Relaxed crystal structures

Rb2Pt3Se4 (Fddd), relaxed in r2SCAN+rVV10:
{"group": "Fddd", "origin": 1, "cell": {"a": 6.535, "b": 11.302, "c": 25.959}, "sites": [["Rb", "16g", 0, 0, 0.0715], ["Pt", "8b", 0, 0, 0.5], ["Pt", "16g", 0, 0, 0.2506], ["Se", "32h", 0.0036, 0.3332, 0.0614]]}

Rb2Pt3Se4 (R-3m), relaxed in r2SCAN+rVV10:
{"group": "R-3m", "cell": {"a": 6.501, "c": 21.088}, "sites": [["Rb", "6c", 0, 0, 0.0901], ["Pt", "9e", 0.5, 0, 0], ["Se", "6c", 0, 0, 0.2577], ["Se", "6c", 0, 0, 0.4095]]}
